Relaxed structures from a DFT study of interstitial N inside the layer in free-standing monolayer 2H-MoS2

They can include metastable forms and reference structures, such as a clean host or a free molecule. Learned potentials proposed many of the starting structures, and made any amorphous part.

A slab (Mo36NS72, charge +1), relaxed in HSE06:
109
Lattice="18.902 0 0 -9.451 16.3696 0 0 0 19" pbc="T T F"
S -1.599 4.624 7.838
S -7.821 15.4 7.838
S 0.035 1.839 7.925
S 3.133 1.834 7.93
S 6.286 1.825 7.922
S 9.439 1.813 7.924
S 1.58 4.524 7.93
S 4.702 4.533 7.936
S 7.848 4.536 7.909
S 11 4.537 7.893
S 14.15 4.563 7.887
S -3.152 7.315 7.861
S 0.019 7.296 7.893
S 3.148 7.259 7.922
S 6.277 7.257 7.909
S 9.426 7.26 7.877
S 12.589 7.284 7.854
S -4.705 10.015 7.852
S -1.545 10.028 7.88
S 1.6 10.023 7.918
S 4.715 9.996 7.924
S 7.854 9.986 7.893
S 11.027 9.988 7.854
S -6.266 12.71 7.861
S -3.114 12.745 7.88
S 9.452 12.701 7.887
S 0.041 12.755 7.923
S -4.698 15.466 7.893
S -1.546 15.472 7.918
S 12.587 1.803 7.951
S 15.704 1.824 8.009
S 6.28 12.727 7.951
S 3.187 12.765 7.969
S 7.857 15.416 8.009
S 1.622 15.475 7.969
S 4.796 15.501 8.043
Mo -3.166 5.515 9.423
Mo -0.02 5.476 9.443
Mo 9.433 5.456 9.44
Mo 12.578 5.487 9.42
Mo -4.734 8.207 9.402
Mo -1.574 8.21 9.424
Mo 7.866 8.169 9.44
Mo 11.018 8.18 9.408
Mo -6.286 10.894 9.402
Mo -3.136 10.921 9.419
Mo 9.466 10.877 9.42
Mo -7.833 13.598 9.423
Mo -4.703 13.629 9.424
Mo -6.293 16.342 9.443
Mo 6.313 0 9.458
Mo 9.461 0.008 9.486
Mo 12.626 0.011 9.545
Mo 1.557 2.717 9.473
Mo 4.71 2.716 9.486
Mo 7.861 2.727 9.469
Mo 11.001 2.736 9.469
Mo 14.106 2.793 9.487
Mo -1.608 2.95 9.476
Mo 3.133 5.449 9.486
Mo 6.285 5.447 9.469
Mo 1.581 8.195 9.458
Mo 4.718 8.172 9.469
Mo 0.014 10.925 9.455
Mo 3.162 10.917 9.486
Mo 6.295 10.887 9.469
Mo 7.897 13.547 9.487
Mo -1.557 13.647 9.455
Mo 1.593 13.651 9.504
Mo 4.747 13.657 9.545
Mo -9.275 16.229 9.475
Mo 15.755 0.002 9.68
N 17.572 1.051 9.915
S 3.12 1.785 11.016
S 6.296 1.807 11.021
S 9.434 1.832 11.025
S 12.556 1.867 11.049
S 1.531 4.537 11.016
S 4.716 4.542 11.03
S 7.871 4.551 11.009
S 11.013 4.577 10.989
S 14.138 4.636 10.988
S -1.611 4.695 11.033
S -3.17 7.329 10.964
S -0.01 7.302 10.987
S 3.138 7.277 11.021
S 6.302 7.268 11.009
S 9.453 7.276 10.977
S 12.592 7.303 10.959
S -4.719 10.007 10.958
S -1.578 10.014 10.982
S 1.573 10.007 11.015
S 4.729 9.982 11.025
S 7.895 9.976 10.989
S 11.046 9.982 10.959
S -6.264 12.687 10.964
S -3.142 12.724 10.982
S -0.002 12.73 11.021
S 6.32 12.668 11.049
S 9.509 12.653 10.988
S -7.766 15.355 11.033
S -4.707 15.438 10.987
S -1.573 15.456 11.015
S -0.217 1.693 11.08
S 15.596 2.014 11.114
S 3.154 12.722 11.059
S 7.967 15.227 11.115
S 1.568 15.467 11.059
S 4.716 15.454 11.162

A slab (Mo36NS72, net moment 1 μB), relaxed in HSE06:
109
Lattice="18.902 0 0 -9.451 16.3696 0 0 0 19" pbc="T T F"
S 6.311 1.817 7.95
S 9.442 1.817 7.949
S 0.099 1.876 7.933
S 15.654 1.876 7.933
S -1.574 4.61 7.914
S 3.154 7.285 7.949
S 12.599 7.285 7.949
S -4.721 10.006 7.95
S -1.574 10.01 7.949
S 1.572 10.006 7.95
S 4.72 9.997 7.949
S 11.034 9.997 7.949
S -3.144 12.729 7.949
S -0.004 12.729 7.949
S 7.877 15.347 7.933
S -7.821 15.429 7.914
S 4.672 15.429 7.914
S -1.574 15.456 7.95
S 3.18 1.817 7.954
S 12.573 1.817 7.954
S 7.877 4.549 7.952
S 1.589 4.574 7.954
S 4.732 4.551 7.954
S 11.021 4.551 7.953
S 14.164 4.574 7.954
S -3.153 7.295 7.951
S 0.004 7.294 7.951
S 6.303 7.275 7.952
S 9.451 7.275 7.952
S 7.877 9.997 7.954
S -6.285 12.72 7.952
S 3.136 12.72 7.951
S 6.285 12.708 7.954
S 9.468 12.708 7.954
S -4.707 15.454 7.952
S 1.558 15.454 7.951
Mo 6.311 -0.001 9.5
Mo 9.442 -0.001 9.5
N 17.327 0.91 9.5
Mo 4.746 2.727 9.5
Mo 7.877 2.729 9.5
Mo 11.007 2.727 9.5
Mo 1.632 2.761 9.5
Mo 14.121 2.761 9.5
Mo -1.575 2.863 9.5
Mo -3.143 5.481 9.5
Mo -0.005 5.481 9.5
Mo 3.16 5.474 9.5
Mo 6.305 5.459 9.5
Mo 9.448 5.459 9.5
Mo 12.593 5.474 9.5
Mo -4.728 8.194 9.5
Mo -1.574 8.199 9.5
Mo 1.579 8.194 9.5
Mo 4.727 8.185 9.5
Mo 7.877 8.181 9.5
Mo 11.026 8.185 9.5
Mo -6.294 10.906 9.5
Mo -3.147 10.915 9.5
Mo -0.002 10.915 9.5
Mo 3.145 10.906 9.5
Mo 6.291 10.897 9.5
Mo 9.463 10.897 9.5
Mo -7.851 13.635 9.5
Mo -4.713 13.635 9.5
Mo -1.574 13.639 9.5
Mo 1.564 13.635 9.5
Mo 4.702 13.635 9.5
Mo 7.877 13.576 9.5
Mo -9.334 16.303 9.5
Mo 6.185 16.303 9.5
Mo -6.282 16.353 9.5
Mo 3.133 16.352 9.5
S 3.18 1.817 11.046
S 12.573 1.817 11.046
S 7.877 4.549 11.048
S 1.589 4.574 11.046
S 4.733 4.551 11.046
S 11.021 4.551 11.046
S 14.164 4.574 11.046
S -3.153 7.294 11.048
S 0.004 7.294 11.048
S 6.303 7.275 11.048
S 9.451 7.275 11.048
S 7.877 9.997 11.046
S -6.285 12.72 11.048
S 3.136 12.72 11.048
S 6.285 12.708 11.046
S 9.468 12.708 11.046
S -4.707 15.454 11.049
S 1.558 15.454 11.048
S 6.311 1.817 11.051
S 9.442 1.817 11.05
S 0.099 1.876 11.067
S 15.654 1.876 11.067
S -1.574 4.61 11.086
S 3.154 7.285 11.051
S 12.599 7.285 11.05
S -4.721 10.006 11.05
S -1.574 10.01 11.051
S 1.572 10.006 11.05
S 4.72 9.997 11.05
S 11.034 9.997 11.051
S -3.144 12.729 11.051
S -0.004 12.729 11.051
S 7.876 15.347 11.067
S -7.821 15.429 11.086
S 4.672 15.429 11.086
S -1.574 15.456 11.05

A slab (Mo36NS72, charge -1), relaxed in r2SCAN+rVV10:
109
Lattice="19.0338 0 0 -9.5169 16.4837 0 0 0 19" pbc="T T F"
S 0.62 2.191 7.582
S 15.733 1.781 8.22
S 3.317 1.864 8.216
S -1.575 4.526 8.192
S 14.258 4.563 8.249
S 1.687 4.688 8.216
S -3.17 7.318 8.223
S 0.015 7.343 8.224
S -4.76 10.071 8.239
S -1.583 10.076 8.242
S -6.35 12.825 8.222
S -3.167 12.821 8.242
S 9.495 12.812 8.248
S 7.823 15.479 8.219
S -7.971 15.602 8.19
S -4.736 15.572 8.223
N -0.629 1.468 8.346
S 6.394 1.843 8.277
S 9.52 1.829 8.295
S 12.649 1.812 8.281
S 4.814 4.61 8.293
S 7.949 4.587 8.306
S 11.098 4.572 8.289
S 6.361 7.337 8.306
S 9.518 7.326 8.291
S 12.684 7.319 8.258
S 3.208 7.363 8.278
S 1.591 10.077 8.27
S 4.759 10.076 8.296
S 7.923 10.071 8.289
S 11.095 10.07 8.258
S -0.003 12.818 8.269
S 3.152 12.807 8.289
S 6.308 12.794 8.281
S 4.7 15.533 8.275
S -1.58 15.569 8.27
S 1.565 15.556 8.289
Mo 3.174 0.023 9.738
Mo 18.925 0 9.707
Mo 17.394 2.652 9.709
Mo 1.735 2.833 9.701
Mo 0.021 5.484 9.74
Mo 6.349 0 9.816
Mo 14.237 2.732 9.815
Mo 4.822 2.758 9.836
Mo -3.16 5.477 9.768
Mo 3.214 5.543 9.837
Mo 12.697 5.493 9.822
Mo -4.75 8.236 9.794
Mo -1.585 8.233 9.783
Mo 1.589 8.245 9.817
Mo 11.114 8.247 9.825
Mo -6.345 10.997 9.793
Mo -3.175 10.987 9.795
Mo -0.009 10.983 9.817
Mo 3.161 10.984 9.846
Mo 9.52 10.995 9.821
Mo -4.765 13.741 9.782
Mo -1.596 13.731 9.817
Mo 1.567 13.725 9.843
Mo 4.731 13.718 9.847
Mo 7.9 13.709 9.815
Mo -7.939 13.754 9.767
Mo -0.01 16.476 9.846
Mo 3.144 16.467 9.847
Mo 6.289 16.451 9.805
Mo 7.952 2.748 9.857
Mo 11.099 2.742 9.852
Mo 6.373 5.51 9.865
Mo 9.533 5.499 9.854
Mo 4.771 8.259 9.858
Mo 7.944 8.252 9.855
Mo 6.338 10.987 9.853
S 0.063 1.867 11.18
S 3.19 1.832 11.328
S 15.861 1.82 11.337
S -1.568 4.513 11.281
S 1.596 4.593 11.328
S -3.158 7.301 11.334
S -0.012 7.292 11.334
S -4.758 10.073 11.347
S -6.359 12.845 11.333
S -7.979 15.615 11.279
S -4.794 15.574 11.333
S 7.922 15.573 11.336
S 6.366 1.815 11.399
S 9.523 1.82 11.412
S 12.684 1.822 11.401
S 4.777 4.588 11.408
S 7.955 4.583 11.417
S 11.127 4.584 11.4
S 14.304 4.579 11.355
S 6.361 7.343 11.418
S 9.543 7.34 11.401
S 12.713 7.331 11.368
S 3.17 7.351 11.4
S -1.601 10.054 11.353
S 1.563 10.062 11.385
S 4.753 10.083 11.413
S 7.948 10.091 11.4
S 11.12 10.09 11.368
S -3.197 12.817 11.352
S -0.027 12.805 11.383
S 3.148 12.809 11.406
S 6.335 12.82 11.401
S 9.532 12.845 11.355
S -1.608 15.553 11.384
S 1.564 15.552 11.405
S 4.734 15.553 11.398

A slab (Mo36NS72, charge -1), relaxed in HSE06:
109
Lattice="18.902 0 0 -9.451 16.3696 0 0 0 19" pbc="T T F"
S 0.623 2.179 7.586
S 15.621 1.767 8.228
S 3.297 1.854 8.224
S -1.57 4.496 8.196
S 1.679 4.657 8.224
S -3.152 7.267 8.231
S 0.015 7.292 8.231
S -4.73 10.001 8.248
S -6.309 12.735 8.231
S 7.766 15.372 8.229
S -7.917 15.49 8.197
S -4.704 15.464 8.231
S 6.35 1.831 8.289
S 9.452 1.816 8.308
S 12.558 1.798 8.293
S 11.018 4.539 8.301
S 14.154 4.53 8.258
S 4.78 4.578 8.304
S 7.892 4.554 8.32
S 3.186 7.312 8.289
S 6.316 7.286 8.32
S 9.449 7.274 8.304
S 12.592 7.268 8.269
S -1.573 10.006 8.25
S 1.579 10.007 8.281
S 4.724 10.006 8.308
S 7.865 10 8.302
S 11.015 9.999 8.269
S -3.147 12.732 8.251
S -0.004 12.729 8.279
S 3.129 12.718 8.301
S 6.262 12.704 8.294
S 9.425 12.721 8.258
S 1.553 15.448 8.301
S 4.664 15.424 8.286
S -1.57 15.461 8.281
N -0.625 1.458 8.351
Mo 3.15 0.023 9.736
Mo 18.793 0 9.704
Mo 17.273 2.633 9.703
Mo 1.72 2.812 9.697
Mo 0.02 5.445 9.736
Mo 6.303 0 9.818
Mo 4.787 2.739 9.838
Mo 14.137 2.714 9.817
Mo -3.141 5.438 9.766
Mo 3.19 5.504 9.838
Mo 12.606 5.454 9.824
Mo -4.72 8.178 9.794
Mo -1.576 8.174 9.782
Mo 1.576 8.187 9.818
Mo 11.035 8.189 9.829
Mo -6.304 10.92 9.794
Mo -3.156 10.91 9.795
Mo -0.011 10.906 9.818
Mo 9.452 10.918 9.824
Mo -4.735 13.645 9.782
Mo -1.587 13.635 9.819
Mo 1.554 13.629 9.846
Mo 7.844 13.614 9.817
Mo -7.887 13.658 9.767
Mo 6.243 16.336 9.806
Mo -0.012 16.361 9.85
Mo 7.896 2.729 9.862
Mo 11.02 2.722 9.856
Mo 6.327 5.471 9.87
Mo 9.465 5.461 9.86
Mo 4.736 8.202 9.862
Mo 7.887 8.194 9.86
Mo 3.137 10.907 9.85
Mo 6.292 10.911 9.857
Mo 4.696 13.623 9.85
Mo 3.12 16.353 9.85
S 0.059 1.853 11.172
S 3.164 1.818 11.317
S 15.753 1.809 11.326
S -1.558 4.478 11.268
S 14.205 4.547 11.348
S 1.582 4.559 11.317
S -3.137 7.248 11.325
S -0.015 7.236 11.323
S -4.728 10.002 11.339
S -1.593 9.982 11.344
S -3.178 12.727 11.344
S -6.318 12.756 11.325
S 9.466 12.756 11.349
S -7.928 15.51 11.268
S -4.767 15.467 11.324
S 7.868 15.466 11.327
S 6.319 1.801 11.394
S 9.455 1.807 11.409
S 12.597 1.81 11.396
S 4.74 4.555 11.402
S 7.898 4.551 11.414
S 11.05 4.552 11.396
S 3.144 7.3 11.394
S 6.315 7.292 11.414
S 9.475 7.289 11.398
S 12.624 7.28 11.362
S 1.549 9.99 11.378
S 4.717 10.013 11.409
S 7.892 10.021 11.396
S 11.042 10.02 11.363
S -0.03 12.715 11.377
S 3.124 12.72 11.401
S 6.29 12.732 11.396
S -1.6 15.444 11.378
S 1.552 15.443 11.401
S 4.701 15.446 11.393

A slab (Mo36NS72, charge -2, net moment 1 μB), relaxed in r2SCAN+rVV10:
109
Lattice="19.0338 0 0 -9.5169 16.4837 0 0 0 19" pbc="T T F"
S 0.625 2.196 7.581
S 15.726 1.78 8.215
S 3.327 1.864 8.21
S -1.576 4.531 8.19
S 14.256 4.563 8.249
S 1.69 4.695 8.211
S -3.172 7.318 8.224
S 0.017 7.346 8.224
S -4.761 10.072 8.24
S -1.584 10.079 8.244
S -6.351 12.828 8.223
S -3.169 12.822 8.243
S 9.494 12.812 8.247
S 7.819 15.48 8.215
S -7.971 15.602 8.188
S -4.734 15.574 8.224
N -0.624 1.474 8.346
S 6.398 1.844 8.28
S 9.52 1.831 8.3
S 12.644 1.814 8.283
S 4.816 4.611 8.295
S 7.949 4.589 8.312
S 11.095 4.573 8.294
S 6.361 7.338 8.312
S 9.517 7.327 8.296
S 12.681 7.321 8.26
S 3.209 7.368 8.281
S 1.59 10.08 8.274
S 4.759 10.077 8.301
S 7.922 10.073 8.293
S 11.093 10.071 8.26
S -0.002 12.82 8.272
S 3.151 12.809 8.292
S 6.306 12.794 8.283
S 4.696 15.532 8.275
S -1.58 15.571 8.274
S 1.563 15.557 8.292
Mo 3.174 0.026 9.735
Mo 18.922 0.003 9.699
Mo 17.385 2.652 9.701
Mo 1.752 2.841 9.691
Mo 0.023 5.487 9.736
Mo 6.348 0.001 9.817
Mo 14.235 2.731 9.813
Mo 4.824 2.756 9.835
Mo -3.161 5.477 9.765
Mo 3.214 5.547 9.835
Mo 12.696 5.495 9.822
Mo -4.752 8.238 9.793
Mo -1.584 8.234 9.781
Mo 1.588 8.247 9.817
Mo 11.114 8.249 9.827
Mo -6.346 10.999 9.792
Mo -3.179 10.988 9.794
Mo -0.01 10.985 9.818
Mo 3.161 10.986 9.849
Mo 9.52 10.998 9.822
Mo -4.766 13.744 9.781
Mo -1.597 13.732 9.817
Mo 1.568 13.727 9.844
Mo 4.731 13.719 9.847
Mo 7.9 13.711 9.813
Mo -7.942 13.755 9.764
Mo -0.01 16.478 9.849
Mo 3.143 16.47 9.847
Mo 6.285 16.453 9.8
Mo 11.097 2.742 9.855
Mo 7.953 2.75 9.86
Mo 6.371 5.511 9.868
Mo 9.531 5.502 9.858
Mo 4.771 8.26 9.86
Mo 7.943 8.253 9.858
Mo 6.338 10.99 9.854
S 0.07 1.875 11.161
S 3.191 1.833 11.324
S 15.859 1.82 11.33
S -1.568 4.511 11.273
S 1.596 4.596 11.323
S -3.159 7.299 11.329
S -0.011 7.292 11.33
S -4.759 10.074 11.344
S -1.603 10.055 11.349
S -6.362 12.849 11.329
S -3.2 12.818 11.35
S -7.984 15.619 11.271
S -4.796 15.576 11.329
S 7.921 15.577 11.328
S 6.365 1.815 11.4
S 9.523 1.821 11.414
S 12.684 1.824 11.4
S 4.776 4.588 11.406
S 7.953 4.586 11.419
S 11.127 4.585 11.4
S 14.305 4.578 11.351
S 6.36 7.344 11.419
S 9.544 7.343 11.402
S 12.713 7.334 11.367
S 3.168 7.354 11.399
S 1.561 10.062 11.383
S 4.753 10.085 11.413
S 7.948 10.094 11.4
S 11.12 10.092 11.367
S -0.027 12.806 11.382
S 3.148 12.812 11.405
S 6.335 12.823 11.4
S 9.532 12.848 11.352
S -1.609 15.554 11.383
S 1.564 15.553 11.405
S 4.736 15.555 11.395

A slab (Mo36NS72, net moment 1 μB), relaxed in r2SCAN+rVV10:
109
Lattice="19.0338 0 0 -9.5169 16.4837 0 0 0 19" pbc="T T F"
S 7.922 15.573 7.289
S 0.003 1.837 7.359
S 3.176 1.831 7.391
S 6.348 1.831 7.407
S 9.519 1.831 7.411
S 12.69 1.831 7.403
S 15.856 1.824 7.38
S -1.588 4.581 7.391
S 1.588 4.579 7.395
S 4.761 4.578 7.404
S 7.933 4.577 7.41
S 11.104 4.577 7.411
S 14.275 4.575 7.404
S -3.173 7.326 7.406
S 0 7.327 7.402
S 3.174 7.325 7.403
S 6.346 7.324 7.404
S 9.519 7.324 7.407
S 12.689 7.324 7.41
S -4.758 10.072 7.407
S -1.586 10.074 7.407
S 1.586 10.073 7.403
S 4.759 10.072 7.395
S 7.933 10.07 7.391
S 11.103 10.072 7.4
S -6.34 12.818 7.391
S -3.171 12.821 7.407
S 0 12.822 7.407
S 3.169 12.821 7.392
S 6.342 12.816 7.36
S 9.52 12.815 7.364
S -7.924 15.569 7.364
S -4.757 15.569 7.4
S -1.584 15.569 7.41
S 1.589 15.571 7.405
S 4.763 15.577 7.381
Mo 3.159 0 8.943
Mo 1.579 2.736 8.938
Mo 17.451 2.734 8.931
Mo 6.351 11.001 8.939
Mo 9.51 11.001 8.943
Mo 4.772 13.741 8.932
Mo 11.093 13.743 8.929
Mo 7.926 13.774 8.88
Mo 6.385 16.461 8.916
Mo 9.482 16.469 8.88
Mo 6.342 0 8.963
Mo 9.522 0 8.966
Mo 4.756 2.745 8.957
Mo 7.931 2.746 8.966
Mo 11.107 2.745 8.965
Mo 14.284 2.737 8.952
Mo -3.171 5.488 8.957
Mo 0 5.489 8.951
Mo 3.171 5.491 8.957
Mo 6.345 5.495 8.963
Mo 9.518 5.495 8.966
Mo 12.692 5.491 8.965
Mo -4.759 8.241 8.964
Mo -1.585 8.24 8.961
Mo 1.588 8.241 8.958
Mo 4.761 8.245 8.957
Mo 7.931 8.245 8.957
Mo 11.102 8.245 8.962
Mo -6.349 10.993 8.956
Mo -3.173 10.99 8.963
Mo 0.002 10.99 8.961
Mo 3.177 10.992 8.952
Mo -4.764 13.738 8.956
Mo -1.585 13.737 8.964
Mo 1.592 13.738 8.957
Mo 3.186 16.481 8.953
N 7.967 15.548 10.063
S -0.018 1.781 10.474
S 3.158 1.825 10.503
S 6.339 1.831 10.518
S 9.52 1.83 10.522
S 12.703 1.824 10.514
S 15.887 1.799 10.491
S -1.582 4.558 10.502
S 1.58 4.562 10.504
S 4.754 4.576 10.515
S 7.93 4.58 10.521
S 11.106 4.577 10.522
S 14.284 4.567 10.514
S -3.17 7.32 10.516
S 0.002 7.319 10.512
S 3.174 7.325 10.513
S 6.345 7.331 10.515
S 9.515 7.332 10.518
S 12.689 7.327 10.519
S -4.764 10.077 10.516
S -1.585 10.073 10.517
S 1.593 10.075 10.512
S 4.77 10.087 10.504
S 7.93 10.089 10.504
S 11.092 10.088 10.509
S -6.364 12.832 10.502
S -3.178 12.823 10.516
S 0.006 12.822 10.516
S 3.192 12.827 10.503
S 6.38 12.861 10.474
S 9.484 12.864 10.477
S -7.985 15.574 10.476
S -4.776 15.57 10.51
S -1.587 15.568 10.52
S 1.601 15.567 10.515
S 4.8 15.563 10.492
S 7.891 15.592 11.711

A slab (Mo36NS72, net moment 1 μB), relaxed in HSE06:
109
Lattice="18.902 0 0 -9.451 16.3696 0 0 0 19" pbc="T T F"
S 7.868 15.466 7.297
S 0.002 1.82 7.365
S 3.153 1.818 7.392
S 6.303 1.818 7.406
S 9.453 1.818 7.409
S 12.602 1.818 7.402
S 15.747 1.809 7.385
S -1.576 4.549 7.392
S 1.576 4.546 7.396
S 4.728 4.546 7.403
S 7.878 4.546 7.408
S 11.027 4.545 7.409
S 14.176 4.543 7.404
S -3.151 7.275 7.405
S 0 7.276 7.401
S 3.152 7.274 7.402
S 6.302 7.274 7.403
S 9.453 7.273 7.406
S 12.601 7.273 7.408
S -4.725 10.002 7.405
S -1.575 10.004 7.405
S 1.575 10.003 7.402
S 4.727 10.003 7.396
S 7.878 10.001 7.391
S 11.026 10.003 7.4
S -6.296 12.73 7.392
S -3.149 12.732 7.405
S 0.001 12.733 7.405
S 3.148 12.732 7.392
S 6.299 12.729 7.364
S 9.453 12.727 7.368
S -7.872 15.462 7.37
S -4.725 15.461 7.4
S -1.573 15.461 7.408
S 1.579 15.463 7.404
S 4.732 15.469 7.386
Mo 3.138 0 8.937
Mo 1.569 2.717 8.933
Mo 4.723 2.726 8.949
Mo 14.185 2.718 8.945
Mo 17.33 2.716 8.927
Mo -3.149 5.451 8.948
Mo 0 5.451 8.943
Mo 3.149 5.453 8.948
Mo 1.577 8.184 8.949
Mo 4.728 8.187 8.948
Mo 7.877 8.188 8.948
Mo -6.304 10.916 8.947
Mo 3.155 10.916 8.944
Mo 6.308 10.925 8.932
Mo 9.445 10.924 8.936
Mo -4.73 13.643 8.947
Mo 1.581 13.643 8.949
Mo 4.738 13.645 8.927
Mo 11.017 13.646 8.923
Mo 7.873 13.68 8.879
Mo 6.342 16.347 8.914
Mo 3.164 16.368 8.945
Mo 9.414 16.353 8.882
Mo 6.298 0 8.953
Mo 9.456 0 8.956
Mo 7.877 2.727 8.956
Mo 11.03 2.726 8.955
Mo 6.301 5.456 8.953
Mo 9.452 5.456 8.956
Mo 12.604 5.453 8.955
Mo -4.726 8.184 8.953
Mo -1.574 8.183 8.951
Mo 11.025 8.187 8.953
Mo -3.151 10.913 8.953
Mo 0.002 10.913 8.951
Mo -1.574 13.642 8.954
N 7.907 15.439 10.054
S -0.017 1.773 10.463
S 3.138 1.813 10.489
S 6.296 1.818 10.501
S 9.454 1.817 10.504
S 12.613 1.812 10.498
S 15.775 1.79 10.478
S -1.571 4.529 10.486
S 1.57 4.532 10.489
S 4.722 4.544 10.498
S 7.875 4.548 10.503
S 11.029 4.545 10.503
S 14.184 4.536 10.497
S -3.148 7.27 10.498
S 0.002 7.269 10.495
S 3.152 7.274 10.496
S 6.301 7.28 10.498
S 9.45 7.28 10.5
S 12.601 7.276 10.501
S -4.73 10.007 10.498
S -1.574 10.003 10.499
S 1.582 10.005 10.495
S 4.737 10.016 10.488
S 7.875 10.017 10.488
S 11.016 10.016 10.492
S -6.317 12.741 10.486
S -3.155 12.734 10.498
S 0.006 12.733 10.498
S 3.168 12.737 10.487
S 6.334 12.77 10.462
S 9.421 12.772 10.463
S -7.925 15.465 10.465
S -4.741 15.462 10.493
S -1.576 15.46 10.501
S 1.589 15.459 10.498
S 4.763 15.454 10.478
S 7.827 15.488 11.703

A slab (Mo36NS72, net moment 1 μB), relaxed in HSE06:
109
Lattice="18.902 0 0 -9.451 16.3696 0 0 0 19" pbc="T T F"
S 0.611 2.175 7.633
S -1.582 4.518 8.141
S -7.905 15.468 8.142
N -0.674 1.426 8.165
S 6.348 1.835 8.243
S 12.559 1.801 8.243
S 15.624 1.773 8.181
S 3.294 1.853 8.178
S 14.149 4.534 8.205
S 1.676 4.655 8.178
S -3.156 7.274 8.183
S 0.014 7.291 8.187
S 3.188 7.309 8.243
S 12.59 7.269 8.22
S -4.73 10.001 8.201
S -1.573 10.008 8.203
S 1.581 10.007 8.234
S 11.015 9.997 8.22
S -6.305 12.728 8.183
S -3.146 12.732 8.203
S -0.002 12.73 8.233
S 6.264 12.704 8.244
S 9.426 12.714 8.206
S 4.67 15.428 8.236
S 7.772 15.371 8.182
S -4.705 15.464 8.187
S -1.569 15.463 8.233
S 9.453 1.818 8.259
S 11.016 4.541 8.252
S 4.781 4.579 8.254
S 7.893 4.556 8.27
S 6.317 7.286 8.27
S 9.448 7.274 8.255
S 4.726 10.005 8.26
S 7.866 9.998 8.252
S 3.133 12.72 8.253
S 1.556 15.45 8.253
Mo 17.274 2.65 9.642
Mo 9.356 16.361 9.643
Mo 3.144 0.021 9.694
Mo 1.708 2.805 9.679
Mo 0.015 5.441 9.695
Mo 15.758 5.441 9.715
Mo -4.723 8.179 9.748
Mo -1.578 8.175 9.735
Mo -6.304 10.918 9.748
Mo -3.156 10.91 9.749
Mo -4.735 13.643 9.735
Mo 11.016 13.654 9.716
Mo 6.302 0.002 9.77
Mo 4.778 2.742 9.789
Mo 7.894 2.731 9.813
Mo 11.021 2.725 9.807
Mo 14.143 2.717 9.765
Mo 3.189 5.495 9.789
Mo 6.326 5.471 9.82
Mo 9.464 5.462 9.811
Mo 12.605 5.456 9.775
Mo 1.577 8.185 9.771
Mo 4.737 8.199 9.814
Mo 7.887 8.193 9.812
Mo 11.033 8.189 9.781
Mo -0.009 10.906 9.772
Mo 3.141 10.907 9.802
Mo 6.295 10.91 9.808
Mo 9.453 10.916 9.776
Mo -1.586 13.637 9.772
Mo 1.558 13.631 9.798
Mo 4.702 13.627 9.801
Mo 7.85 13.617 9.766
Mo 6.253 16.342 9.757
Mo -0.01 16.364 9.802
Mo 3.126 16.357 9.801
S 0.034 1.838 11.115
S -1.561 4.483 11.214
S -7.924 15.504 11.215
S 3.167 1.81 11.283
S 6.316 1.804 11.345
S 12.601 1.814 11.345
S 15.763 1.82 11.271
S 14.204 4.55 11.299
S 1.576 4.566 11.283
S 11.049 4.553 11.348
S -3.14 7.25 11.278
S -0.016 7.237 11.274
S 3.145 7.295 11.346
S 12.622 7.28 11.317
S -4.728 10.002 11.294
S -1.592 9.983 11.298
S 1.552 9.99 11.331
S 7.893 10.02 11.348
S 11.041 10.018 11.317
S -3.177 12.728 11.298
S -0.027 12.716 11.329
S 6.296 12.734 11.346
S -6.317 12.754 11.278
S 9.467 12.754 11.3
S -1.599 15.447 11.331
S -4.767 15.466 11.274
S 4.709 15.451 11.344
S 7.882 15.469 11.272
S 9.456 1.809 11.36
S 4.741 4.556 11.353
S 7.897 4.552 11.367
S 6.315 7.291 11.367
S 9.475 7.289 11.351
S 4.72 10.013 11.361
S 3.13 12.722 11.352
S 1.557 15.447 11.352
